Relaxed structures from a DFT study of Re at the coincidence interface of Mo(110) with Ta-terminated WC-type TaN(0001)

They can include metastable forms and reference structures, such as a clean host or a free molecule. Learned potentials proposed many of the starting structures, and made any amorphous part.

A periodic cell (Mo89N42ReTa56), relaxed in r2SCAN with the first 43 atoms held:
188
Lattice="0 7.7175 0 -13.6428 0 0 -0.8689 -1.413 24.5561" pbc="T T T"
Mo -1.758 2.197 0.004
N -2.921 0.584 20.647
N -0.978 2.755 20.648
N -3.889 3.339 20.65
N -1.952 5.534 20.647
N -7.773 -1.166 20.66
N -10.701 -0.664 20.681
N -13.643 -0.034 20.654
N -5.828 1.098 20.654
N -8.746 1.564 20.668
N -11.68 2.104 20.679
N -6.8 3.826 20.656
N -9.723 4.302 20.677
N -12.662 4.89 20.669
N -4.857 6.083 20.653
Ta -3.247 -0.994 22.13
Ta -6.16 -0.54 22.134
Ta -9.056 -0.163 22.14
Ta -11.999 0.39 22.127
Ta -1.297 1.133 22.113
Ta -4.219 1.757 22.135
Ta -7.124 2.152 22.134
Ta -10.029 2.562 22.143
Ta -12.984 3.204 22.12
Ta -2.275 3.939 22.121
Ta -5.192 4.478 22.135
Ta -8.088 4.849 22.136
Ta -11.01 5.319 22.138
Ta -13.963 6.031 22.116
Mo -5.319 0.777 24.472
Mo -13.533 0.854 24.507
Mo -8.064 0.914 24.455
Mo -10.793 0.975 24.521
Mo -3.522 3.332 24.538
Mo -14.448 3.413 24.513
Mo -6.231 3.389 24.458
Mo -11.696 3.512 24.545
Mo -8.98 3.528 24.464
Mo -4.416 5.9 24.501
Mo -12.614 6.034 24.532
Mo -7.147 6.01 24.453
Mo -1.721 5.962 24.546
Mo -9.89 6.125 24.488
Mo -8.102 1.008 2.147
Mo -5.386 0.979 2.14
Mo -6.291 3.563 2.134
Mo -7.196 6.146 2.139
Mo -13.562 0.981 2.217
Mo -10.834 1.012 2.184
Mo -2.659 0.962 2.18
Mo -3.572 3.538 2.169
Mo -0.828 3.543 2.204
Mo -11.748 3.577 2.202
Mo -9.008 3.584 2.16
Mo -12.657 6.139 2.217
Mo -4.481 6.116 2.152
Mo -1.742 6.109 2.19
Mo -9.919 6.158 2.172
Mo -12.65 2.274 4.41
Mo -9.918 2.281 4.405
Mo -7.203 2.277 4.388
Mo -4.484 2.265 4.386
Mo -1.753 2.268 4.406
Mo -13.568 4.846 4.412
Mo -5.391 4.842 4.386
Mo -2.664 4.835 4.397
Mo -10.825 4.851 4.409
Mo -8.107 4.852 4.393
Mo -11.736 7.42 4.411
Mo -9.012 7.428 4.4
Mo -6.299 7.419 4.384
Mo -3.574 7.406 4.39
Mo -0.84 7.417 4.411
Mo -13.562 0.986 6.632
Mo -10.83 0.995 6.646
Mo -8.108 0.986 6.649
Mo -5.389 0.974 6.64
Mo -2.667 0.98 6.625
Mo -6.296 3.548 6.647
Mo -3.574 3.548 6.627
Mo -11.737 3.565 6.639
Mo -0.833 3.558 6.624
Mo -12.648 6.134 6.635
Mo -9.922 6.139 6.65
Mo -7.202 6.127 6.647
Mo -4.486 6.116 6.625
Mo -1.754 6.129 6.627
Mo -9.014 3.563 6.651
Mo -3.567 -0.33 8.849
Mo -0.841 -0.304 8.82
Mo -1.745 2.251 8.829
Mo -13.575 4.849 8.831
Mo -2.653 4.818 8.838
Mo -11.743 -0.279 8.867
Mo -9.011 -0.289 8.896
Mo -6.294 -0.32 8.885
Mo -4.477 2.237 8.859
Mo -12.66 2.288 8.85
Mo -9.916 2.29 8.887
Mo -7.198 2.261 8.899
Mo -8.104 4.847 8.901
Mo -5.385 4.817 8.871
Mo -10.826 4.864 8.875
Re -2.675 0.909 11.027
Mo -3.562 3.449 11.038
Mo -12.653 6.181 11.044
Mo -5.357 0.871 11.102
Mo -13.577 0.99 11.064
Mo -8.1 1 11.133
Mo -10.838 1.098 11.09
Mo -6.264 3.478 11.122
Mo -0.851 3.526 11.085
Mo -9.013 3.619 11.131
Mo -11.744 3.653 11.057
Mo -4.463 6.017 11.066
Mo -7.18 6.096 11.132
Mo -1.759 6.104 11.068
Mo -9.931 6.228 11.117
Ta -4.218 1.778 13.447
Ta -11.007 5.318 13.449
Ta -6.169 -0.5 13.457
Ta -9.061 -0.132 13.454
Ta -11.996 0.37 13.456
Ta -1.308 1.107 13.459
Ta -7.13 2.192 13.458
Ta -10.031 2.581 13.45
Ta -12.985 3.168 13.468
Ta -2.278 3.929 13.478
Ta -5.196 4.509 13.456
Ta -8.096 4.884 13.458
Ta -13.962 5.99 13.473
Ta -3.254 6.72 13.461
N -10.7 -0.661 14.911
N -13.642 -0.05 14.923
N -2.925 0.586 14.937
N -5.829 1.115 14.936
N -8.747 1.58 14.93
N -11.679 2.097 14.908
N -0.978 2.743 14.936
N -3.894 3.346 14.942
N -6.801 3.843 14.938
N -9.722 4.313 14.922
N -12.657 4.874 14.915
N -1.954 5.531 14.943
N -4.859 6.095 14.939
N -7.774 6.569 14.936
Ta -12.009 0.48 16.346
Ta -1.292 1.084 16.349
Ta -10.059 2.682 16.349
Ta -12.983 3.25 16.349
Ta -11.034 5.435 16.347
Ta -6.163 -0.564 16.353
Ta -9.084 -0.064 16.351
Ta -4.216 1.66 16.351
Ta -7.135 2.176 16.353
Ta -2.268 3.855 16.355
Ta -5.19 4.41 16.354
Ta -8.11 4.913 16.353
Ta -13.959 6.026 16.35
Ta -3.242 6.62 16.353
N -10.708 -0.622 17.795
N -13.633 -0.038 17.792
N -2.915 0.551 17.793
N -5.835 1.087 17.796
N -8.758 1.594 17.797
N -11.682 2.14 17.794
N -0.965 2.734 17.793
N -3.889 3.308 17.795
N -6.809 3.828 17.797
N -9.733 4.341 17.797
N -12.657 4.908 17.793
N -1.94 5.505 17.794
N -4.862 6.06 17.796
N -7.783 6.569 17.797
Ta -3.242 -1.099 19.236
Ta -6.162 -0.571 19.239
Ta -9.084 -0.07 19.243
Ta -12.008 0.483 19.24
Ta -1.292 1.086 19.233
Ta -4.215 1.656 19.237
Ta -7.135 2.167 19.24
Ta -10.059 2.678 19.244
Ta -12.983 3.255 19.238
Ta -2.267 3.855 19.235
Ta -5.189 4.404 19.239
Ta -8.11 4.906 19.241
Ta -11.034 5.435 19.243
Ta -13.959 6.03 19.236

A periodic cell (Mo89N42ReTa56), relaxed in r2SCAN with the first 43 atoms held:
188
Lattice="0 7.7175 0 -13.6428 0 0 -0.8689 -1.413 24.5561" pbc="T T T"
Mo -1.758 2.197 0.004
N -2.921 0.584 20.647
N -0.978 2.755 20.648
N -3.889 3.339 20.65
N -1.952 5.534 20.647
N -7.773 -1.166 20.66
N -10.701 -0.664 20.681
N -13.643 -0.034 20.654
N -5.828 1.098 20.654
N -8.746 1.564 20.668
N -11.68 2.104 20.679
N -6.8 3.826 20.656
N -9.723 4.302 20.677
N -12.662 4.89 20.669
N -4.857 6.083 20.653
Ta -3.247 -0.994 22.13
Ta -6.16 -0.54 22.134
Ta -9.056 -0.163 22.14
Ta -11.999 0.39 22.127
Ta -1.297 1.133 22.113
Ta -4.219 1.757 22.135
Ta -7.124 2.152 22.134
Ta -10.029 2.562 22.143
Ta -12.984 3.204 22.12
Ta -2.275 3.939 22.121
Ta -5.192 4.478 22.135
Ta -8.088 4.849 22.136
Ta -11.01 5.319 22.138
Ta -13.963 6.031 22.116
Mo -5.319 0.777 24.472
Mo -13.533 0.854 24.507
Mo -8.064 0.914 24.455
Mo -10.793 0.975 24.521
Mo -3.522 3.332 24.538
Mo -14.448 3.413 24.513
Mo -6.231 3.389 24.458
Mo -11.696 3.512 24.545
Mo -8.98 3.528 24.464
Mo -4.416 5.9 24.501
Mo -12.614 6.034 24.532
Mo -7.147 6.01 24.453
Mo -1.721 5.962 24.546
Mo -9.89 6.125 24.488
Mo -8.102 1.011 2.148
Mo -5.387 0.982 2.138
Mo -6.292 3.566 2.134
Mo -7.197 6.149 2.138
Mo -13.563 0.985 2.218
Mo -10.835 1.014 2.185
Mo -2.66 0.965 2.181
Mo -3.573 3.541 2.168
Mo -0.828 3.546 2.204
Mo -11.748 3.58 2.202
Mo -9.009 3.587 2.16
Mo -12.658 6.142 2.218
Mo -4.481 6.119 2.152
Mo -1.742 6.112 2.19
Mo -9.92 6.161 2.172
Mo -12.653 2.28 4.412
Mo -9.92 2.287 4.406
Mo -7.205 2.282 4.386
Mo -4.486 2.27 4.385
Mo -1.754 2.274 4.406
Mo -5.394 4.847 4.384
Mo -2.665 4.842 4.398
Mo -13.568 4.851 4.411
Mo -10.827 4.856 4.409
Mo -8.108 4.858 4.393
Mo -11.738 7.426 4.411
Mo -9.013 7.432 4.4
Mo -6.3 7.424 4.385
Mo -3.575 7.412 4.389
Mo -0.842 7.423 4.412
Mo -13.565 0.995 6.632
Mo -10.832 1.002 6.646
Mo -8.111 0.993 6.649
Mo -5.395 0.981 6.633
Mo -2.67 0.991 6.624
Mo -11.74 3.572 6.64
Mo -6.299 3.558 6.645
Mo -3.58 3.559 6.624
Mo -0.839 3.566 6.63
Mo -12.649 6.141 6.633
Mo -4.485 6.127 6.63
Mo -1.753 6.139 6.623
Mo -9.017 3.57 6.651
Mo -9.923 6.146 6.65
Mo -7.204 6.133 6.65
Mo -3.571 -0.319 8.848
Mo -0.844 -0.295 8.819
Mo -1.754 2.27 8.826
Mo -2.658 4.829 8.839
Mo -13.577 4.862 8.832
Mo -11.745 -0.27 8.865
Mo -9.013 -0.279 8.897
Mo -6.295 -0.311 8.886
Mo -12.663 2.3 8.853
Mo -9.92 2.298 8.888
Mo -7.203 2.273 8.896
Mo -4.486 2.253 8.853
Mo -5.388 4.825 8.87
Mo -10.829 4.875 8.876
Mo -8.106 4.855 8.903
Mo -2.677 0.947 11.037
Re -3.584 3.476 11.029
Mo -12.655 6.198 11.044
Mo -5.364 0.895 11.097
Mo -13.577 1.004 11.066
Mo -8.098 1.008 11.133
Mo -10.844 1.109 11.092
Mo -6.268 3.485 11.124
Mo -9.021 3.628 11.131
Mo -0.855 3.551 11.08
Mo -11.745 3.668 11.06
Mo -4.463 6.022 11.066
Mo -7.181 6.103 11.13
Mo -1.766 6.1 11.067
Mo -9.933 6.238 11.119
Ta -5.188 4.51 13.447
Ta -11.004 5.315 13.449
Ta -6.163 -0.498 13.457
Ta -9.059 -0.131 13.455
Ta -11.988 0.363 13.456
Ta -1.29 1.085 13.48
Ta -4.217 1.768 13.451
Ta -7.132 2.196 13.458
Ta -10.028 2.58 13.451
Ta -12.981 3.16 13.466
Ta -2.28 3.907 13.459
Ta -8.092 4.887 13.457
Ta -13.964 5.979 13.471
Ta -3.252 6.719 13.468
N -10.696 -0.664 14.914
N -13.635 -0.06 14.927
N -2.924 0.581 14.944
N -5.826 1.114 14.937
N -8.745 1.579 14.931
N -11.675 2.093 14.908
N -0.975 2.735 14.937
N -3.891 3.342 14.937
N -6.798 3.843 14.936
N -9.72 4.312 14.922
N -12.655 4.868 14.913
N -1.953 5.52 14.939
N -4.86 6.092 14.939
N -7.771 6.569 14.936
Ta -12.007 0.476 16.347
Ta -10.057 2.68 16.349
Ta -12.981 3.246 16.349
Ta -11.032 5.433 16.347
Ta -6.161 -0.566 16.353
Ta -9.082 -0.065 16.351
Ta -1.29 1.079 16.354
Ta -4.215 1.657 16.352
Ta -7.134 2.174 16.352
Ta -2.265 3.85 16.352
Ta -5.188 4.408 16.351
Ta -8.107 4.912 16.352
Ta -13.957 6.02 16.35
Ta -3.241 6.615 16.354
N -10.706 -0.624 17.795
N -13.631 -0.042 17.793
N -2.914 0.548 17.795
N -5.834 1.085 17.796
N -8.757 1.593 17.797
N -11.681 2.138 17.794
N -0.964 2.732 17.793
N -3.888 3.306 17.794
N -6.807 3.827 17.796
N -9.732 4.34 17.796
N -12.656 4.905 17.793
N -1.939 5.501 17.794
N -4.861 6.057 17.796
N -7.782 6.568 17.797
Ta -3.241 -1.101 19.236
Ta -6.161 -0.572 19.239
Ta -9.084 -0.071 19.243
Ta -12.007 0.482 19.24
Ta -1.291 1.085 19.234
Ta -4.215 1.655 19.237
Ta -7.135 2.167 19.24
Ta -10.058 2.678 19.244
Ta -12.982 3.254 19.238
Ta -2.267 3.854 19.234
Ta -5.188 4.403 19.238
Ta -8.109 4.905 19.241
Ta -11.033 5.434 19.243
Ta -13.958 6.029 19.236

A periodic cell (Mo89N42ReTa56), relaxed in r2SCAN with the first 43 atoms held:
188
Lattice="0 7.7175 0 -13.6428 0 0 -0.8689 -1.413 24.5561" pbc="T T T"
Mo -1.758 2.197 0.004
N -2.921 0.584 20.647
N -0.978 2.755 20.648
N -3.889 3.339 20.65
N -1.952 5.534 20.647
N -7.773 -1.166 20.66
N -10.701 -0.664 20.681
N -13.643 -0.034 20.654
N -5.828 1.098 20.654
N -8.746 1.564 20.668
N -11.68 2.104 20.679
N -6.8 3.826 20.656
N -9.723 4.302 20.677
N -12.662 4.89 20.669
N -4.857 6.083 20.653
Ta -3.247 -0.994 22.13
Ta -6.16 -0.54 22.134
Ta -9.056 -0.163 22.14
Ta -11.999 0.39 22.127
Ta -1.297 1.133 22.113
Ta -4.219 1.757 22.135
Ta -7.124 2.152 22.134
Ta -10.029 2.562 22.143
Ta -12.984 3.204 22.12
Ta -2.275 3.939 22.121
Ta -5.192 4.478 22.135
Ta -8.088 4.849 22.136
Ta -11.01 5.319 22.138
Ta -13.963 6.031 22.116
Mo -5.319 0.777 24.472
Mo -13.533 0.854 24.507
Mo -8.064 0.914 24.455
Mo -10.793 0.975 24.521
Mo -3.522 3.332 24.538
Mo -14.448 3.413 24.513
Mo -6.231 3.389 24.458
Mo -11.696 3.512 24.545
Mo -8.98 3.528 24.464
Mo -4.416 5.9 24.501
Mo -12.614 6.034 24.532
Mo -7.147 6.01 24.453
Mo -1.721 5.962 24.546
Mo -9.89 6.125 24.488
Mo -8.1 1.006 2.148
Mo -5.385 0.977 2.139
Mo -6.29 3.56 2.135
Mo -7.196 6.144 2.138
Mo -13.562 0.979 2.217
Mo -10.834 1.009 2.185
Mo -2.659 0.96 2.181
Mo -3.572 3.535 2.168
Mo -0.827 3.54 2.204
Mo -11.747 3.575 2.202
Mo -9.007 3.581 2.16
Mo -12.656 6.136 2.217
Mo -4.48 6.114 2.153
Mo -1.742 6.106 2.19
Mo -9.918 6.156 2.171
Mo -12.649 2.269 4.411
Mo -9.917 2.277 4.405
Mo -7.201 2.272 4.387
Mo -4.481 2.26 4.388
Mo -1.751 2.263 4.404
Mo -13.566 4.841 4.411
Mo -10.824 4.846 4.409
Mo -8.105 4.849 4.392
Mo -5.391 4.838 4.384
Mo -2.662 4.83 4.398
Mo -11.733 7.415 4.409
Mo -9.01 7.423 4.399
Mo -6.296 7.415 4.386
Mo -3.572 7.402 4.391
Mo -0.838 7.412 4.411
Mo -13.557 0.979 6.624
Mo -10.827 0.988 6.645
Mo -8.105 0.98 6.649
Mo -5.388 0.965 6.64
Mo -2.661 0.971 6.626
Mo -6.295 3.543 6.644
Mo -3.575 3.539 6.62
Mo -0.835 3.55 6.629
Mo -11.735 3.558 6.64
Mo -9.012 3.556 6.65
Mo -12.646 6.126 6.635
Mo -9.919 6.132 6.649
Mo -7.2 6.121 6.647
Mo -4.479 6.11 6.632
Mo -1.751 6.119 6.627
Mo -0.835 -0.324 8.824
Mo -1.739 2.243 8.825
Mo -12.66 2.275 8.847
Mo -13.571 4.84 8.83
Mo -2.648 4.811 8.843
Mo -11.74 -0.29 8.864
Mo -9.007 -0.297 8.896
Mo -6.29 -0.329 8.886
Mo -3.562 -0.345 8.85
Mo -4.474 2.231 8.858
Mo -9.913 2.28 8.886
Mo -7.196 2.255 8.897
Mo -8.102 4.838 8.899
Mo -5.385 4.809 8.87
Mo -10.824 4.856 8.876
Mo -2.658 0.89 11.031
Mo -3.564 3.445 11.037
Mo -12.654 6.165 11.041
Mo -5.354 0.865 11.102
Mo -13.575 0.961 11.072
Mo -8.094 0.991 11.133
Mo -10.839 1.085 11.086
Mo -6.264 3.471 11.124
Mo -0.844 3.53 11.085
Mo -11.74 3.635 11.052
Mo -9.013 3.61 11.129
Mo -4.456 5.995 11.068
Mo -7.18 6.089 11.131
Re -1.76 6.065 11.055
Mo -9.926 6.218 11.114
Ta -10.034 2.582 13.449
Ta -11.013 5.323 13.448
Ta -6.167 -0.504 13.457
Ta -9.063 -0.133 13.454
Ta -11.999 0.377 13.459
Ta -1.302 1.122 13.481
Ta -4.226 1.775 13.456
Ta -7.134 2.189 13.459
Ta -12.984 3.18 13.467
Ta -2.284 3.929 13.473
Ta -5.2 4.51 13.455
Ta -8.097 4.883 13.457
Ta -13.976 6.015 13.457
Ta -3.248 6.732 13.453
N -10.703 -0.657 14.912
N -13.643 -0.043 14.928
N -2.928 0.589 14.943
N -5.831 1.115 14.939
N -8.749 1.58 14.929
N -11.681 2.103 14.91
N -0.981 2.753 14.94
N -3.893 3.349 14.942
N -6.803 3.844 14.938
N -9.725 4.315 14.919
N -12.664 4.883 14.911
N -1.955 5.537 14.936
N -4.861 6.097 14.938
N -7.776 6.57 14.935
Ta -12.01 0.484 16.348
Ta -10.061 2.684 16.348
Ta -12.985 3.256 16.349
Ta -11.036 5.439 16.346
Ta -13.96 6.031 16.348
Ta -6.164 -0.563 16.353
Ta -9.086 -0.063 16.35
Ta -1.294 1.088 16.354
Ta -4.218 1.662 16.354
Ta -7.138 2.177 16.353
Ta -2.269 3.859 16.354
Ta -5.191 4.412 16.353
Ta -8.112 4.915 16.352
Ta -3.244 6.623 16.352
N -10.709 -0.62 17.795
N -13.634 -0.036 17.793
N -2.916 0.553 17.795
N -5.836 1.088 17.797
N -8.76 1.595 17.797
N -11.683 2.142 17.794
N -0.966 2.738 17.794
N -3.89 3.311 17.795
N -6.81 3.829 17.797
N -9.735 4.343 17.796
N -12.659 4.911 17.793
N -1.941 5.507 17.793
N -4.863 6.061 17.795
N -7.784 6.57 17.797
Ta -3.242 -1.098 19.236
Ta -6.162 -0.571 19.239
Ta -9.085 -0.069 19.243
Ta -12.009 0.485 19.24
Ta -1.292 1.088 19.234
Ta -4.216 1.657 19.238
Ta -7.136 2.168 19.24
Ta -10.06 2.679 19.244
Ta -12.984 3.257 19.238
Ta -2.268 3.857 19.235
Ta -5.189 4.405 19.238
Ta -8.111 4.906 19.241
Ta -11.035 5.436 19.243
Ta -13.96 6.032 19.235

A periodic cell (Mo89N42ReTa56), relaxed in r2SCAN with the first 43 atoms held:
188
Lattice="0 7.7175 0 -13.6428 0 0 -0.8689 -1.413 24.5561" pbc="T T T"
Mo -1.758 2.197 0.004
N -2.921 0.584 20.647
N -0.978 2.755 20.648
N -3.889 3.339 20.65
N -1.952 5.534 20.647
N -7.773 -1.166 20.66
N -10.701 -0.664 20.681
N -13.643 -0.034 20.654
N -5.828 1.098 20.654
N -8.746 1.564 20.668
N -11.68 2.104 20.679
N -6.8 3.826 20.656
N -9.723 4.302 20.677
N -12.662 4.89 20.669
N -4.857 6.083 20.653
Ta -3.247 -0.994 22.13
Ta -6.16 -0.54 22.134
Ta -9.056 -0.163 22.14
Ta -11.999 0.39 22.127
Ta -1.297 1.133 22.113
Ta -4.219 1.757 22.135
Ta -7.124 2.152 22.134
Ta -10.029 2.562 22.143
Ta -12.984 3.204 22.12
Ta -2.275 3.939 22.121
Ta -5.192 4.478 22.135
Ta -8.088 4.849 22.136
Ta -11.01 5.319 22.138
Ta -13.963 6.031 22.116
Mo -5.319 0.777 24.472
Mo -13.533 0.854 24.507
Mo -8.064 0.914 24.455
Mo -10.793 0.975 24.521
Mo -3.522 3.332 24.538
Mo -14.448 3.413 24.513
Mo -6.231 3.389 24.458
Mo -11.696 3.512 24.545
Mo -8.98 3.528 24.464
Mo -4.416 5.9 24.501
Mo -12.614 6.034 24.532
Mo -7.147 6.01 24.453
Mo -1.721 5.962 24.546
Mo -9.89 6.125 24.488
Mo -8.103 1.011 2.148
Mo -5.387 0.982 2.139
Mo -6.292 3.565 2.133
Mo -7.197 6.149 2.138
Mo -13.563 0.985 2.218
Mo -10.835 1.015 2.185
Mo -2.66 0.965 2.18
Mo -3.573 3.541 2.169
Mo -0.828 3.546 2.204
Mo -11.748 3.58 2.203
Mo -9.009 3.587 2.16
Mo -12.657 6.142 2.217
Mo -4.482 6.119 2.152
Mo -1.742 6.112 2.19
Mo -9.92 6.161 2.171
Mo -12.653 2.28 4.412
Mo -9.92 2.286 4.406
Mo -7.205 2.282 4.386
Mo -4.486 2.271 4.384
Mo -1.754 2.274 4.407
Mo -5.394 4.848 4.383
Mo -2.666 4.842 4.398
Mo -13.57 4.852 4.412
Mo -10.827 4.856 4.41
Mo -8.11 4.858 4.391
Mo -11.737 7.425 4.411
Mo -9.014 7.433 4.399
Mo -6.301 7.424 4.384
Mo -3.575 7.413 4.39
Mo -0.841 7.423 4.411
Mo -13.563 0.994 6.629
Mo -10.832 1.002 6.647
Mo -5.393 0.983 6.637
Mo -2.668 0.993 6.62
Mo -11.741 3.572 6.64
Mo -6.302 3.557 6.64
Mo -3.581 3.562 6.623
Mo -0.84 3.567 6.631
Mo -12.65 6.141 6.633
Mo -7.205 6.135 6.648
Mo -4.489 6.129 6.628
Mo -1.757 6.138 6.628
Mo -8.11 0.993 6.652
Mo -9.017 3.57 6.65
Mo -9.924 6.146 6.65
Mo -3.573 -0.317 8.848
Mo -0.843 -0.294 8.818
Mo -1.75 2.268 8.822
Mo -2.666 4.837 8.84
Mo -13.578 4.865 8.834
Mo -11.745 -0.268 8.865
Mo -9.012 -0.279 8.9
Mo -6.294 -0.311 8.884
Mo -12.664 2.301 8.85
Mo -9.92 2.3 8.888
Mo -7.201 2.273 8.898
Mo -4.485 2.256 8.855
Mo -5.397 4.832 8.863
Mo -10.83 4.875 8.876
Mo -8.11 4.858 8.901
Mo -2.679 0.933 11.034
Mo -3.582 3.492 11.032
Mo -12.653 6.203 11.045
Mo -5.362 0.887 11.1
Mo -13.575 1.007 11.065
Mo -8.097 1.009 11.133
Mo -10.844 1.113 11.093
Mo -6.27 3.5 11.119
Mo -9.016 3.63 11.131
Mo -0.854 3.554 11.085
Mo -11.747 3.671 11.06
Re -4.482 6.039 11.057
Mo -7.182 6.103 11.134
Mo -1.772 6.111 11.066
Mo -9.938 6.241 11.119
Ta -5.18 4.507 13.446
Ta -11.001 5.311 13.449
Ta -6.158 -0.499 13.451
Ta -9.055 -0.132 13.454
Ta -11.986 0.358 13.455
Ta -1.297 1.081 13.475
Ta -4.22 1.768 13.458
Ta -7.126 2.197 13.457
Ta -10.025 2.578 13.451
Ta -12.973 3.155 13.466
Ta -2.262 3.892 13.484
Ta -8.093 4.887 13.457
Ta -13.961 5.974 13.47
Ta -3.25 6.696 13.453
N -10.694 -0.666 14.913
N -13.635 -0.064 14.925
N -2.924 0.572 14.939
N -5.827 1.109 14.937
N -8.742 1.577 14.93
N -11.672 2.089 14.909
N -0.972 2.73 14.939
N -3.89 3.338 14.944
N -6.795 3.842 14.935
N -9.717 4.31 14.922
N -12.652 4.863 14.912
N -1.948 5.516 14.943
N -4.856 6.088 14.935
N -7.768 6.567 14.934
Ta -12.005 0.474 16.347
Ta -10.055 2.678 16.349
Ta -12.979 3.243 16.35
Ta -11.03 5.43 16.347
Ta -6.159 -0.568 16.351
Ta -9.08 -0.067 16.35
Ta -1.289 1.074 16.353
Ta -4.213 1.653 16.353
Ta -7.132 2.172 16.352
Ta -2.264 3.847 16.357
Ta -5.186 4.405 16.351
Ta -8.105 4.911 16.351
Ta -13.955 6.017 16.351
Ta -3.238 6.613 16.352
N -10.705 -0.626 17.795
N -13.63 -0.044 17.793
N -2.913 0.546 17.794
N -5.833 1.083 17.796
N -8.755 1.591 17.797
N -11.679 2.136 17.794
N -0.962 2.728 17.794
N -3.887 3.304 17.796
N -6.806 3.826 17.796
N -9.73 4.338 17.796
N -12.654 4.903 17.793
N -1.937 5.499 17.795
N -4.86 6.056 17.795
N -7.78 6.566 17.797
Ta -3.24 -1.102 19.236
Ta -6.161 -0.573 19.239
Ta -9.083 -0.071 19.243
Ta -12.007 0.481 19.24
Ta -1.29 1.084 19.234
Ta -4.214 1.654 19.237
Ta -7.134 2.166 19.24
Ta -10.058 2.677 19.244
Ta -12.981 3.253 19.239
Ta -2.266 3.853 19.235
Ta -5.188 4.402 19.238
Ta -8.108 4.904 19.241
Ta -11.033 5.433 19.243
Ta -13.957 6.028 19.236
